Relaxed point defects in SiLi2MgTe2Se2 (P1)

Each is one defect in a periodic cell, named by the atoms that it adds and removes. Nearby atoms may have rearranged, and its site needn't be the most stable one. Unless it was free, the lattice is the bulk crystal's, which may come from another functional.

Mg in place of one Se atom (Li12Mg7Se11Si6Te12, charge -2), loosely relaxed in r2SCAN+rVV10:
48
Lattice="9.1919 3.1577 5.6578 9.2635 2.9814 -5.6761 0.0056 12.2628 0.1786" pbc="T T T"
Se 7.766 7.836 -4.395
Te 10.682 10.508 -4.339
Te 10.689 4.118 -4.249
Se 7.824 13.854 -4.234
Mg 9.362 6.335 -3.152
Li 6.266 2.922 -2.893
Mg 9.416 12.407 -2.771
Li 6.32 8.795 -2.564
Li 12.487 14.912 -2.617
Li 12.027 9.166 -2.347
Te 13.657 4.894 -1.699
Te 7.79 4.715 -1.579
Te 13.697 10.901 -1.346
Se 4.903 13.604 -1.279
Se 10.684 7.51 -1.227
Te 7.726 10.815 -1.222
Te 2.246 4.152 -1.088
Se 10.952 13.626 -1.04
Se 4.963 7.277 -0.915
Li 15.735 9.294 -0.156
Si 12.169 6.162 -0.127
Li 3.312 9.15 0.023
Si 6.165 12.292 0.087
Li 9.408 15.346 0.127
Li 15.296 15.563 0.135
Li 9.539 9.262 0.281
Si 12.285 12.255 0.252
Li 3.624 2.416 0.411
Si 6.533 5.848 0.363
Mg 3.625 5.645 0.747
Te 13.852 7.562 1.124
Se 10.954 4.771 1.227
Se 4.765 10.904 1.279
Te 7.357 13.929 1.548
Se 11.053 10.864 1.632
Te 13.823 13.654 1.674
Te 7.879 7.66 1.759
Mg 5.691 4.1 2.493
Li 9.05 12.162 2.847
Mg 6.214 9.545 2.908
Li 9.608 6.004 3.049
Mg 12.589 9.181 2.987
Mg 12.321 15.563 2.985
Se 7.863 4.545 4.209
Te 10.547 13.933 4.307
Se 7.447 11.084 4.458
Si 8.918 9.329 5.262
Si 9.031 15.357 5.728

Mg in place of one Se atom (Li12Mg7Se11Si6Te12, charge +1, atomic moments summing to 0.3 μB), loosely relaxed in r2SCAN+rVV10:
48
Lattice="9.1919 3.1577 5.6578 9.2635 2.9814 -5.6761 0.0056 12.2628 0.1786" pbc="T T T"
Se 8.013 7.742 -4.238
Te 10.651 4.072 -4.105
Te 10.634 10.618 -3.989
Mg 7.969 11.457 -3.994
Li 6.33 2.676 -2.805
Mg 9.431 6.205 -2.752
Li 12.458 9.034 -2.684
Li 6.357 8.863 -2.625
Li 12.092 14.625 -2.245
Te 13.439 4.828 -1.753
Te 7.435 4.798 -1.451
Se 10.927 7.638 -1.228
Te 13.932 10.792 -1.246
Te 7.664 10.928 -1.151
Se 4.733 7.678 -1.144
Se 4.828 13.732 -0.969
Li 15.355 15.527 -0.497
Mg 9.77 12.733 -0.444
Si 12.515 12.529 -0.062
Si 12.241 6.215 -0.029
Si 6.056 6.251 0.065
Li 15.758 9.162 0.098
Li 9.147 3.499 0.176
Si 0.133 6.055 0.16
Li 9.607 9.25 0.217
Li 3.273 9.295 0.295
Si 6.056 12.305 0.298
Li 3.292 2.95 0.361
Se 16.744 17.044 1.057
Se 11.037 4.763 1.283
Se 4.79 4.885 1.385
Te 7.723 7.544 1.437
Te 13.843 7.478 1.426
Se 11.142 11.109 1.361
Te 14.163 13.876 1.536
Se 4.825 10.962 1.672
Te 7.712 13.638 1.698
Li 9.463 6.003 2.831
Mg 6.245 3.407 2.882
Mg 12.477 9.442 2.879
Mg 6.363 9.36 2.982
Mg 12.532 15.6 3.016
Li 9.491 12.009 3.062
Se 7.963 4.641 4.299
Te 10.8 7.811 4.385
Te 10.702 14.001 4.371
Se 8.007 10.647 4.564
Si 9.086 15.365 5.751

Mg in place of one Te atom (Li12Mg7Se12Si6Te11, charge +2), relaxed in r2SCAN+rVV10:
48
Lattice="9.1919 3.1577 5.6578 9.2635 2.9814 -5.6761 0.0056 12.2628 0.1786" pbc="T T T"
Si 9.457 3.117 -5.498
Se 7.786 7.77 -4.336
Te 10.656 10.492 -4.137
Se 7.971 14.013 -4.143
Li 6.133 2.566 -2.774
Li 12.373 8.906 -2.842
Li 6.122 8.983 -2.824
Mg 9.26 12.393 -2.693
Mg 9.049 6.523 -2.577
Te 13.29 4.872 -1.914
Li 13.292 14.477 -1.503
Te 7.458 4.623 -1.442
Se 4.762 7.498 -1.295
Se 10.845 7.682 -1.274
Te 13.648 10.763 -1.289
Te 7.309 10.957 -1.317
Se 10.921 13.67 -1.222
Se 4.379 13.635 -0.791
Li 4.052 3.91 -0.639
Si 12.029 6.14 -0.078
Si 6.156 6.245 0.027
Li 9.385 9.459 -0.045
Li 15.957 15.482 0.042
Li 3.23 9.114 0.08
Li 15.594 9.099 0.097
Si 12.184 12.271 0.083
Si 18.372 12.253 0.071
Li 9.369 15.259 0.14
Si 5.973 12.311 0.289
Se 10.777 4.75 1.216
Te 7.727 7.666 1.335
Mg 2.717 12.924 1.281
Te 13.78 13.81 1.316
Se 4.944 4.935 1.437
Te 13.707 7.33 1.386
Se 10.902 10.954 1.414
Se 4.608 10.947 1.593
Te 7.576 13.649 1.646
Li 9.26 5.986 2.846
Mg 12.317 9.344 2.803
Mg 6.196 9.257 2.946
Mg 12.235 15.511 2.904
Mg 6.329 3.375 2.963
Li 9.278 12.016 2.976
Te 10.617 7.783 4.389
Se 7.819 10.611 4.409
Te 10.563 13.927 4.391
Se 7.976 4.6 4.502

Mg in place of one Te atom (Li12Mg7Se12Si6Te11, charge -2), loosely relaxed in r2SCAN+rVV10:
48
Lattice="9.1919 3.1577 5.6578 9.2635 2.9814 -5.6761 0.0056 12.2628 0.1786" pbc="T T T"
Se 7.596 13.738 -4.468
Se 7.873 7.885 -4.237
Te 10.698 10.547 -4.118
Mg 10.645 3.982 -3.72
Mg 9.754 6.555 -3.05
Mg 9.152 12.544 -2.855
Li 12.557 8.967 -2.825
Li 6.134 9.123 -2.844
Li 6.395 2.67 -2.722
Se 10.561 14.368 -1.901
Te 13.559 4.814 -1.66
Te 7.694 4.945 -1.645
Li 12.952 14.352 -1.549
Se 4.776 7.634 -1.231
Se 11.042 7.764 -1.151
Te 13.862 10.68 -1.249
Te 7.535 10.886 -1.236
Se 4.698 13.674 -1.002
Li 9.402 3.265 -0.212
Li 15.518 15.297 -0.165
Si 6.17 6.22 -0.084
Si 12.26 6.226 0.003
Si 11.899 12.028 -0.014
Li 15.747 9.151 0.111
Si 18.378 12.315 0.076
Li 3.252 9.288 0.17
Li 9.462 9.293 0.169
Si 6.062 12.297 0.238
Si 18.375 18.342 0.209
Li 3.213 3.098 0.352
Se 4.862 4.823 1.209
Te 13.656 13.72 1.229
Se 10.955 4.832 1.273
Te 7.715 7.535 1.407
Te 13.896 7.416 1.501
Te 7.693 13.709 1.531
Se 4.77 10.966 1.607
Se 10.978 10.615 1.661
Mg 6.262 3.359 2.792
Li 9.319 5.932 2.872
Mg 6.228 9.265 2.93
Li 9.386 12.022 2.889
Mg 12.412 15.514 2.913
Mg 12.466 9.209 3.069
Se 7.855 4.554 4.336
Te 10.624 13.941 4.306
Se 7.886 10.651 4.351
Te 10.606 7.722 4.485

Mg in place of one Te atom (Li12Mg7Se12Si6Te11, charge +3, atomic moments summing to 0.4 μB), relaxed in r2SCAN+rVV10:
48
Lattice="9.1919 3.1577 5.6578 9.2635 2.9814 -5.6761 0.0056 12.2628 0.1786" pbc="T T T"
Se 7.788 7.776 -4.398
Te 10.697 10.455 -4.134
Se 7.898 13.979 -4.063
Li 6.137 8.977 -2.864
Li 12.41 8.922 -2.781
Li 6.073 2.622 -2.691
Mg 9.342 12.356 -2.69
Mg 9.02 6.648 -2.539
Te 13.157 4.818 -1.996
Te 7.459 4.671 -1.501
Li 13.377 14.423 -1.503
Te 7.38 10.929 -1.356
Se 4.76 7.506 -1.343
Te 13.659 10.825 -1.282
Se 10.959 13.707 -1.264
Se 10.85 7.741 -1.242
Se 4.473 13.629 -0.769
Li 3.83 3.847 -0.494
Si 11.986 6.13 -0.111
Si 6.138 6.246 -0.017
Si 18.308 6.18 0.031
Li 9.399 9.487 0.036
Li 9.365 15.31 0.014
Li 15.502 9.112 0.116
Si 12.179 12.314 0.089
Si 18.385 12.277 0.052
Li 15.865 15.356 0.197
Li 3.416 8.975 0.263
Si 6.105 12.29 0.278
Mg 2.858 12.638 1.149
Se 10.727 4.742 1.187
Te 7.722 7.641 1.308
Se 4.896 4.975 1.403
Te 13.69 7.275 1.352
Se 10.904 11.027 1.447
Te 13.747 13.836 1.38
Se 4.793 10.901 1.609
Te 7.658 13.714 1.599
Mg 6.167 3.293 2.846
Li 9.223 5.965 2.807
Mg 12.336 9.34 2.751
Mg 12.262 15.642 2.886
Mg 6.324 9.237 3.013
Li 9.344 12.134 3.046
Te 10.557 7.81 4.293
Se 7.82 4.573 4.403
Se 7.86 10.705 4.435
Te 10.726 14.058 4.652

Mg in place of one Te atom (Li12Mg7Se12Si6Te11, charge -1, atomic moments summing to 0.3 μB), relaxed in r2SCAN+rVV10:
48
Lattice="9.1919 3.1577 5.6578 9.2635 2.9814 -5.6761 0.0056 12.2628 0.1786" pbc="T T T"
Si 9.248 3.024 -5.636
Si 9.217 9.13 -5.539
Se 7.671 13.818 -4.522
Se 7.834 7.867 -4.241
Te 10.695 10.57 -4.11
Mg 10.75 3.915 -3.635
Li 6.11 9.146 -2.852
Mg 9.148 12.573 -2.861
Li 6.328 2.598 -2.798
Mg 9.43 6.515 -2.807
Li 12.537 9.007 -2.839
Te 13.399 4.838 -1.847
Se 10.534 14.367 -1.81
Te 7.577 4.8 -1.555
Li 12.95 14.321 -1.54
Se 4.779 7.599 -1.261
Te 7.535 10.903 -1.26
Se 10.992 7.766 -1.233
Te 13.869 10.667 -1.236
Se 4.716 13.643 -1.022
Li 15.587 15.308 -0.205
Li 9.357 3.203 -0.11
Si 12.183 6.213 -0.062
Si 6.18 6.262 -0.056
Si 11.926 12.018 -0.004
Li 15.714 9.141 0.11
Li 3.26 9.274 0.134
Li 9.489 9.377 0.126
Li 3.537 3.19 0.182
Si 6.065 12.271 0.251
Se 10.904 4.834 1.234
Te 13.682 13.768 1.193
Se 4.938 4.896 1.299
Te 13.856 7.361 1.421
Te 7.744 7.604 1.357
Se 4.748 10.945 1.603
Te 7.682 13.658 1.593
Se 11.013 10.62 1.688
Mg 6.304 3.35 2.839
Li 9.326 5.999 2.847
Mg 6.226 9.256 2.939
Li 9.414 12.005 2.943
Mg 12.402 15.538 2.867
Mg 12.458 9.14 3.065
Se 7.891 4.611 4.345
Te 10.628 13.999 4.313
Se 7.926 10.594 4.364
Te 10.643 7.653 4.586

Mg in place of one Si atom (Li12Mg7Se12Si5Te12, charge -1, atomic moments summing to 0.6 μB), relaxed in r2SCAN+rVV10:
48
Lattice="9.1919 3.1577 5.6578 9.2635 2.9814 -5.6761 0.0056 12.2628 0.1786" pbc="T T T"
Se 7.899 7.783 -4.3
Te 11.064 4.621 -4.082
Te 10.751 10.466 -4.149
Se 7.676 13.713 -4.102
Mg 9.406 6.359 -2.774
Li 12.433 8.859 -2.786
Li 6.258 9.032 -2.816
Li 6.274 2.677 -2.744
Mg 9.184 12.309 -2.743
Li 12.383 14.887 -2.636
Te 13.538 4.841 -1.582
Te 7.586 4.718 -1.454
Te 13.701 10.808 -1.36
Se 4.836 7.586 -1.309
Te 7.548 10.764 -1.153
Se 10.844 13.605 -1.19
Se 10.905 7.68 -1.147
Se 4.801 13.615 -1.087
Li 3.38 3.134 -0.052
Mg 18.326 6.121 0.04
Si 6.127 6.196 -0.032
Li 15.705 15.365 -0.03
Si 12.146 6.197 0.06
Li 3.345 9.173 0.112
Li 15.571 9.226 0.052
Si 12.237 12.283 0.052
Si 18.424 12.266 0.054
Li 9.45 9.285 0.201
Si 6.084 12.262 0.221
Li 9.423 15.318 0.189
Se 4.776 4.847 1.219
Se 10.924 4.751 1.331
Te 13.842 13.75 1.299
Te 7.665 7.522 1.422
Se 10.988 10.942 1.411
Te 13.792 7.45 1.476
Se 4.797 10.877 1.517
Te 7.598 13.671 1.663
Mg 6.243 3.476 2.819
Li 9.244 5.891 2.874
Mg 6.277 9.358 2.941
Mg 12.402 9.406 2.887
Li 9.441 12.151 2.994
Mg 12.424 15.455 2.98
Te 10.603 7.832 4.267
Se 7.702 4.75 4.356
Se 7.931 10.67 4.392
Te 10.8 13.907 4.429

Si in place of one Se atom (Li12Mg6Se11Si7Te12, charge -2), relaxed in r2SCAN+rVV10:
48
Lattice="9.1919 3.1577 5.6578 9.2635 2.9814 -5.6761 0.0056 12.2628 0.1786" pbc="T T T"
Te 10.853 4.418 -4.357
Se 7.912 7.695 -4.351
Te 10.707 10.493 -4.154
Se 7.948 13.935 -4.18
Li 6.337 2.829 -2.783
Mg 9.359 6.181 -2.813
Li 6.358 8.909 -2.781
Mg 9.38 12.435 -2.698
Li 12.469 15.104 -2.665
Li 12.265 8.91 -2.631
Te 7.561 4.732 -1.37
Te 13.651 10.83 -1.408
Te 13.76 4.689 -1.336
Se 4.881 7.628 -1.302
Te 7.615 10.844 -1.304
Se 10.894 7.469 -1.175
Se 4.857 13.636 -1.173
Se 10.963 13.748 -1.151
Li 3.376 3.163 -0.078
Li 15.578 9.142 -0.085
Li 9.371 3.129 0.001
Si 18.383 12.277 0.049
Si 12.242 6.106 0.063
Li 3.39 9.104 0.118
Li 9.487 9.225 0.123
Si 6.119 12.26 0.147
Si 12.284 12.328 0.09
Si 5.891 6.071 0.207
Li 15.661 15.395 0.178
Se 10.938 4.754 1.385
Si 4.523 4.861 1.437
Te 7.67 7.579 1.393
Se 4.796 10.9 1.435
Se 10.976 10.955 1.388
Te 13.781 7.516 1.467
Te 13.849 13.679 1.521
Te 7.623 13.62 1.607
Mg 6.095 3.392 2.706
Li 9.236 5.983 2.844
Mg 6.272 9.356 2.891
Mg 12.444 9.493 2.933
Li 9.317 12.031 2.964
Mg 12.404 15.497 3.011
Te 10.575 7.918 4.223
Se 7.861 4.488 4.333
Te 10.647 13.92 4.43
Se 7.802 10.705 4.488
Si 9.185 3.179 5.644

Si in place of one Te atom (Li12Mg6Se12Si7Te11, charge -2), loosely relaxed in r2SCAN+rVV10:
48
Lattice="9.1919 3.1577 5.6578 9.2635 2.9814 -5.6761 0.0056 12.2628 0.1786" pbc="T T T"
Se 7.908 7.823 -4.417
Te 10.709 4.393 -4.258
Te 10.749 10.479 -4.207
Se 7.911 13.837 -4.194
Mg 9.17 6.273 -2.763
Li 12.361 8.839 -2.779
Li 6.257 8.803 -2.719
Mg 9.353 12.319 -2.723
Li 12.454 15.156 -2.599
Li 6.67 2.523 -2.331
Si 7.298 4.935 -1.63
Te 13.703 4.8 -1.349
Se 10.849 7.536 -1.334
Te 13.743 10.746 -1.332
Te 7.551 10.782 -1.278
Se 4.741 13.564 -1.166
Se 10.977 13.619 -1.213
Se 4.699 7.75 -1.051
Li 9.201 3.314 -0.384
Si 6.075 6.132 -0.098
Li 3.321 3.108 -0.019
Si 18.388 6.13 -0.005
Li 15.572 15.393 0.036
Li 9.475 9.108 0.086
Li 15.693 9.154 0.131
Si 6.055 12.231 0.145
Si 12.272 12.233 0.071
Si 12.24 6.391 0.227
Li 3.243 9.314 0.263
Se 10.795 4.703 1.18
Se 4.737 4.805 1.308
Se 11.017 10.845 1.393
Te 7.635 13.721 1.417
Te 7.637 7.436 1.457
Se 4.804 10.927 1.546
Te 13.804 13.634 1.485
Te 14.568 7.714 2.193
Mg 6.157 3.272 2.792
Li 9.336 5.857 2.839
Li 9.335 12.12 2.823
Mg 12.273 15.538 2.844
Mg 6.278 9.321 2.916
Mg 12.589 9.47 2.958
Te 10.636 7.894 4.192
Se 7.837 4.513 4.358
Se 7.867 10.751 4.357
Te 10.614 13.961 4.413
Si 9.148 9.334 5.634

Si in place of one Te atom (Li12Mg6Se12Si7Te11, charge -1, atomic moments summing to 0.4 μB), relaxed in r2SCAN+rVV10:
48
Lattice="9.1919 3.1577 5.6578 9.2635 2.9814 -5.6761 0.0056 12.2628 0.1786" pbc="T T T"
Se 7.924 7.802 -4.385
Te 10.727 4.32 -4.259
Te 10.785 10.455 -4.186
Se 7.903 13.818 -4.201
Mg 9.274 6.21 -2.844
Li 6.238 8.831 -2.734
Li 12.336 8.794 -2.724
Mg 9.357 12.294 -2.739
Li 12.484 15.116 -2.587
Li 6.614 2.499 -2.436
Si 7.207 5.049 -1.599
Te 13.689 4.796 -1.367
Se 10.806 7.479 -1.293
Te 13.719 10.735 -1.334
Te 7.542 10.783 -1.292
Se 4.71 13.572 -1.183
Se 10.984 13.601 -1.239
Se 4.677 7.799 -1.026
Li 9.39 3.314 -0.45
Li 3.297 3.082 -0.002
Si 5.985 6.22 0.013
Li 15.746 9.222 0.023
Li 15.552 15.376 0.041
Li 9.463 9.13 0.08
Si 12.257 12.221 0.077
Si 6.069 12.264 0.11
Si 12.252 6.366 0.244
Si 18.385 18.359 0.154
Li 3.24 9.365 0.321
Se 10.817 4.685 1.197
Se 4.726 4.789 1.326
Te 7.662 13.816 1.298
Se 10.992 10.844 1.398
Te 7.635 7.451 1.49
Te 13.793 13.62 1.475
Se 4.857 10.973 1.553
Te 14.646 7.868 2.195
Mg 6.175 3.247 2.794
Li 9.341 5.83 2.836
Li 9.272 12.128 2.794
Mg 12.259 15.488 2.863
Mg 6.267 9.335 2.951
Mg 12.54 9.503 2.999
Te 10.631 7.865 4.204
Se 7.843 4.495 4.35
Se 7.871 10.723 4.405
Te 10.592 13.91 4.416
Si 9.177 9.321 5.668

Si in place of one Li atom (Li11Mg6Se12Si7Te12, charge +3), loosely relaxed in r2SCAN+rVV10:
48
Lattice="9.1919 3.1577 5.6578 9.2635 2.9814 -5.6761 0.0056 12.2628 0.1786" pbc="T T T"
Se 7.887 7.699 -4.352
Te 10.821 4.366 -4.281
Se 7.885 13.874 -4.16
Te 10.702 10.398 -4.037
Li 6.217 2.736 -2.807
Mg 9.234 6.3 -2.712
Li 6.32 8.843 -2.705
Li 12.453 8.887 -2.696
Mg 9.266 12.311 -2.705
Si 12.43 15.241 -2.691
Te 13.711 4.635 -1.426
Te 7.435 4.703 -1.43
Te 13.792 10.824 -1.362
Se 11.131 13.813 -1.351
Se 10.934 7.51 -1.28
Se 4.733 7.573 -1.229
Te 7.419 10.881 -1.172
Se 4.69 13.765 -1.083
Li 9.327 3.151 -0.107
Li 3.38 3.335 -0.049
Si 6.04 6.197 0.039
Li 9.465 9.235 0.044
Si 12.08 6.105 0.057
Li 15.616 9.139 0.064
Si 12.472 12.321 0.088
Si 18.409 12.25 0.072
Si 6.037 12.469 0.169
Li 15.743 15.23 0.181
Li 3.22 9.038 0.253
Se 10.964 11.055 1.215
Se 10.839 4.672 1.286
Se 4.79 4.841 1.403
Te 13.741 7.402 1.376
Te 7.63 7.561 1.418
Se 4.655 11.054 1.608
Te 7.685 13.675 1.594
Te 13.895 13.698 1.566
Mg 6.334 3.376 2.77
Mg 12.378 9.472 2.771
Li 9.296 5.957 2.852
Li 9.393 12.021 2.933
Mg 6.331 9.409 3.009
Mg 12.37 15.534 2.998
Te 10.614 7.894 4.24
Te 10.694 13.878 4.446
Se 7.941 4.518 4.455
Se 7.924 10.727 4.474
Si 9.149 15.248 5.802

Si in place of one Li atom (Li11Mg6Se12Si7Te12, charge +2, atomic moments summing to 0.6 μB), relaxed in r2SCAN+rVV10:
48
Lattice="9.1919 3.1577 5.6578 9.2635 2.9814 -5.6761 0.0056 12.2628 0.1786" pbc="T T T"
Se 7.883 7.71 -4.349
Te 10.806 4.378 -4.247
Se 7.898 13.879 -4.179
Te 10.75 10.411 -4.104
Li 6.255 2.768 -2.83
Mg 9.271 6.312 -2.731
Li 6.296 8.864 -2.745
Li 12.464 8.886 -2.709
Mg 9.333 12.333 -2.747
Si 12.396 15.116 -2.63
Te 7.481 4.72 -1.416
Te 13.7 4.682 -1.405
Te 13.706 10.896 -1.386
Se 10.934 7.552 -1.26
Te 7.532 10.842 -1.297
Se 4.772 7.579 -1.214
Se 4.777 13.726 -1.143
Se 10.887 13.754 -1.142
Li 3.407 3.228 -0.036
Li 9.312 3.188 -0.009
Li 15.585 9.192 0.007
Si 6.068 6.193 0.056
Si 12.125 6.153 0.062
Li 9.45 9.24 0.066
Si 12.311 12.308 0.114
Si 18.405 12.253 0.065
Si 6.119 12.369 0.082
Si 18.414 18.292 0.14
Li 3.281 9.108 0.217
Li 15.695 15.255 0.174
Se 10.873 4.74 1.315
Se 10.946 10.963 1.334
Se 4.804 4.818 1.386
Te 13.768 7.47 1.395
Se 4.778 11.003 1.437
Te 7.637 7.549 1.46
Te 13.823 13.671 1.539
Te 7.681 13.643 1.562
Mg 6.31 3.312 2.775
Li 9.297 5.949 2.873
Mg 12.39 9.444 2.861
Mg 6.286 9.447 2.953
Li 9.363 12.049 2.958
Mg 12.378 15.546 2.994
Te 10.616 7.854 4.281
Se 7.906 4.525 4.428
Te 10.674 13.918 4.442
Se 7.897 10.712 4.474

Si in place of one Mg atom (Li12Mg5Se12Si7Te12, charge +2), loosely relaxed in r2SCAN+rVV10:
48
Lattice="9.1919 3.1577 5.6578 9.2635 2.9814 -5.6761 0.0056 12.2628 0.1786" pbc="T T T"
Te 10.664 4.481 -4.178
Se 7.85 13.941 -4.178
Se 8.054 7.622 -4.105
Te 10.83 10.491 -4.13
Li 6.129 2.823 -2.947
Si 9.326 6.154 -2.806
Li 12.52 8.86 -2.824
Li 6.294 8.937 -2.707
Mg 9.353 12.41 -2.749
Li 12.463 15.025 -2.655
Te 13.744 4.684 -1.472
Te 7.648 4.771 -1.486
Se 10.805 7.381 -1.456
Te 7.52 10.91 -1.357
Se 4.806 7.561 -1.292
Te 13.722 10.814 -1.299
Se 10.98 13.658 -1.217
Se 4.798 13.746 -1.095
Si 12.168 5.986 -0.058
Li 3.384 3.164 0.042
Si 18.271 6.214 -0.004
Si 6.134 6.29 0.027
Li 9.402 9.331 -0.037
Si 0.1 6.093 0.137
Li 3.361 9.247 0.116
Li 15.528 9.2 0.104
Si 12.217 12.267 0.111
Si 6.099 12.322 0.152
Li 9.508 15.191 0.16
Li 15.598 15.308 0.206
Se 10.865 4.692 1.261
Se 4.934 4.805 1.261
Te 13.585 7.533 1.293
Te 7.717 7.604 1.425
Se 4.805 10.941 1.439
Se 10.854 10.941 1.385
Te 7.684 13.637 1.6
Te 13.757 13.62 1.558
Mg 6.295 3.305 2.842
Li 9.311 5.926 2.839
Mg 6.231 9.411 2.949
Mg 12.309 9.452 2.86
Mg 12.413 15.582 2.997
Li 9.324 12.051 3.129
Te 10.657 7.794 4.318
Se 7.794 4.677 4.415
Te 10.603 14.12 4.513
Se 7.84 10.563 4.644

Si in place of one Mg atom (Li12Mg5Se12Si7Te12, charge +1, atomic moments summing to 0.6 μB), relaxed in r2SCAN+rVV10:
48
Lattice="9.1919 3.1577 5.6578 9.2635 2.9814 -5.6761 0.0056 12.2628 0.1786" pbc="T T T"
Se 7.779 7.672 -4.387
Te 10.6 4.492 -4.164
Se 7.859 13.893 -4.19
Te 10.721 10.408 -4.115
Si 9.25 6.341 -2.857
Li 6.274 2.771 -2.801
Li 12.448 8.814 -2.792
Li 6.283 8.92 -2.731
Mg 9.353 12.397 -2.727
Li 12.437 15.1 -2.65
Te 7.665 4.801 -1.467
Te 13.77 4.691 -1.403
Te 13.678 10.822 -1.378
Se 10.946 7.376 -1.299
Te 7.531 10.872 -1.331
Se 4.797 7.585 -1.241
Se 10.974 13.676 -1.204
Se 4.792 13.725 -1.08
Si 18.303 6.175 0
Si 6.123 6.252 0.032
Li 15.496 9.136 -0.038
Li 9.477 9.237 -0.043
Li 3.304 3.14 0.056
Si 12.294 6.084 0.069
Si 18.395 12.244 0.057
Si 12.231 12.266 0.09
Li 3.314 9.191 0.202
Si 6.098 12.304 0.154
Li 9.559 15.321 0.161
Li 15.606 15.302 0.165
Se 10.957 4.747 1.342
Se 4.89 4.792 1.275
Te 7.694 7.58 1.439
Se 10.901 10.91 1.368
Te 13.798 7.53 1.473
Se 4.782 10.96 1.456
Te 13.772 13.62 1.534
Te 7.691 13.668 1.542
Mg 6.264 3.268 2.826
Li 9.327 5.935 2.848
Mg 6.222 9.42 2.923
Mg 12.362 9.44 2.882
Li 9.355 12.089 3.014
Mg 12.425 15.545 3.024
Te 10.609 7.839 4.306
Se 7.83 4.599 4.361
Se 7.843 10.674 4.494
Te 10.631 14.052 4.52

Mg in place of one Li atom (Li23Mg13Se24Si12Te24, charge +1), relaxed in r2SCAN+rVV10:
96
Lattice="-6.2253 -5.9577 11.2805 -9.258 9.2814 5.8546 -6.0821 -6.3102 -11.3873" pbc="T T T"
Te -7.788 -4.59 -7.097
Se -10.529 -1.737 -6.934
Si -9.253 -3.138 -5.655
Si -3.13 -3.133 -5.659
Li -12.056 -0.127 -5.604
Se -10.558 -4.506 -4.372
Se -10.551 1.596 -4.27
Te -13.853 -1.785 -4.202
Te -7.691 -1.768 -4.245
Mg -9.104 -5.991 -2.872
Li -12.173 -3.373 -2.806
Li -6.023 -3.359 -2.829
Mg -15.287 0.081 -2.773
Mg -9.059 0.103 -2.748
Mg -12.181 2.854 -2.716
Te -10.916 -7.544 -1.475
Te -10.892 -1.435 -1.381
Te -4.735 -1.439 -1.4
Se -13.656 -4.706 -1.291
Se -7.499 -4.716 -1.326
Se -13.669 1.397 -1.207
Se -7.479 1.413 -1.234
Si -6.208 -6.109 -0.052
Si -12.373 -6.105 -0.018
Li -15.144 -3.054 0.047
Li -8.987 -3.063 0.024
Si -6.197 0.005 0.045
Si -0.075 -0.017 -0.031
Si -12.318 0 0.09
Li -8.917 3.048 0.156
Li -15.198 3.085 0.154
Se -7.528 -7.475 1.238
Se -13.684 -7.483 1.265
Se -7.516 -1.353 1.328
Te -16.958 -4.742 1.445
Te -10.827 -4.743 1.416
Se -13.668 -1.336 1.352
Se -7.499 4.79 1.437
Te -16.967 1.374 1.544
Te -10.802 1.398 1.499
Te -4.652 1.385 1.461
Se -13.678 4.754 1.454
Mg -12.266 -8.938 2.809
Li -15.288 -6.335 2.836
Li -9.129 -6.319 2.802
Mg -6.068 -2.85 2.827
Mg -18.366 -2.843 2.873
Mg -12.22 -2.841 2.863
Li -15.281 -0.205 2.932
Li -9.123 -0.217 2.9
Li -2.989 -0.207 2.862
Mg -6.052 3.278 2.919
Mg -12.221 3.28 2.977
Li -9.126 5.914 2.989
Te -7.858 -4.406 4.24
Se -10.593 -7.702 4.305
Te -14.024 -4.402 4.284
Te -7.851 1.718 4.319
Se -16.775 -1.557 4.443
Se -10.617 -1.563 4.4
Se -4.461 -1.564 4.366
Te -14.009 1.711 4.368
Se -10.605 4.568 4.494
Li -12.101 -6.027 5.643
Si -3.18 -2.958 5.645
Si -9.325 -2.96 5.676
Si -15.467 -2.929 5.704
Li -12.101 0.1 5.738
Li -5.956 0.097 5.704
Li -18.238 0.181 5.703
Si -9.323 3.155 5.758
Li -12.104 6.222 5.831
Se -4.49 -4.324 6.935
Se -10.64 -4.328 6.962
Te -7.781 -1.59 7.104
Te -20.112 -1.514 7.101
Se -10.631 1.799 7.053
Te -13.925 -1.602 7.159
Te -13.918 4.533 7.231
Se -10.623 7.939 7.153
Mg -9.201 -5.82 8.459
Li -12.226 -3.187 8.545
Li -6.101 -3.176 8.49
Mg -9.175 0.314 8.552
Mg -15.29 0.353 8.555
Li -12.237 2.942 8.624
Se -7.566 -4.553 9.999
Te -10.965 -1.248 9.964
Te -17.037 -1.231 10.069
Se -13.718 1.597 10.143
Te -10.964 4.866 10.072
Li -9.073 -2.878 11.333
Si -12.424 0.193 11.411
Li -15.22 3.261 11.466
Te -17.041 1.548 12.874
Te -14.057 1.886 15.694
